Relaxed structures: P-4m2 InGaSb2(112) [zincblende (110)] on F-43m AlSb(110)

1 cell of InGaSb2(112) on 2 of AlSb(110), with [1-10] along [001]; the film is strained by −1.9% and −2.7% in the plane and +1.7% along its normal. The learned potential PET-MAD placed the film on the substrate, for up to three pairs of terminations. DFT then relaxed up to 6 Å on each side of the interface, with the rest of the substrate held and the rest of the film rigid, and the same atoms of each slab alone.

The strained slab of P-4m2 InGaSb2(112) [zincblende (110)] alone (10 Ga, 10 In and 20 Sb atoms), relaxed in r2SCAN+rVV10:
40
Lattice="0 6.1652 0 -8.7189 0 0 0 0 34.56" pbc="T T F"
Sb -8.656 4.783 6.647
Sb -4.515 5.04 6.843
In -2.271 3.577 7.542
Ga -6.55 3.59 7.605
In -0.047 6.123 9.163
Ga -4.389 0.01 9.262
Sb -6.506 1.584 9.284
Sb -2.291 1.593 9.464
Sb -4.358 4.689 11.494
In -6.626 3.098 11.62
Ga -2.228 3.137 11.625
Sb -0.135 4.737 11.639
Sb -2.187 1.603 13.783
In -4.438 0 13.87
Ga -0.079 0.029 13.868
Sb -6.691 1.601 13.956
Ga -6.654 3.112 16.146
In -2.294 3.082 16.147
Sb -0.042 4.686 16.061
Sb -4.547 4.684 16.233
Sb -6.617 1.603 18.338
Ga -4.509 0.029 18.423
In -0.149 0 18.425
Sb -2.402 1.601 18.51
Sb -4.472 4.686 20.616
In -6.724 3.082 20.702
Ga -2.365 3.112 20.701
Sb -0.258 4.684 20.788
Sb -2.328 1.603 22.893
In -4.58 0 22.979
Ga -0.22 0.029 22.978
Sb -6.832 1.601 23.065
Sb -0.17 4.641 25.122
Ga -6.781 3.069 25.312
Sb -4.664 4.64 25.304
In -2.411 2.989 25.366
Ga -4.637 0.487 26.974
In -0.217 0.471 27.029
Sb -6.682 1.924 27.728
Sb -2.536 1.702 27.913
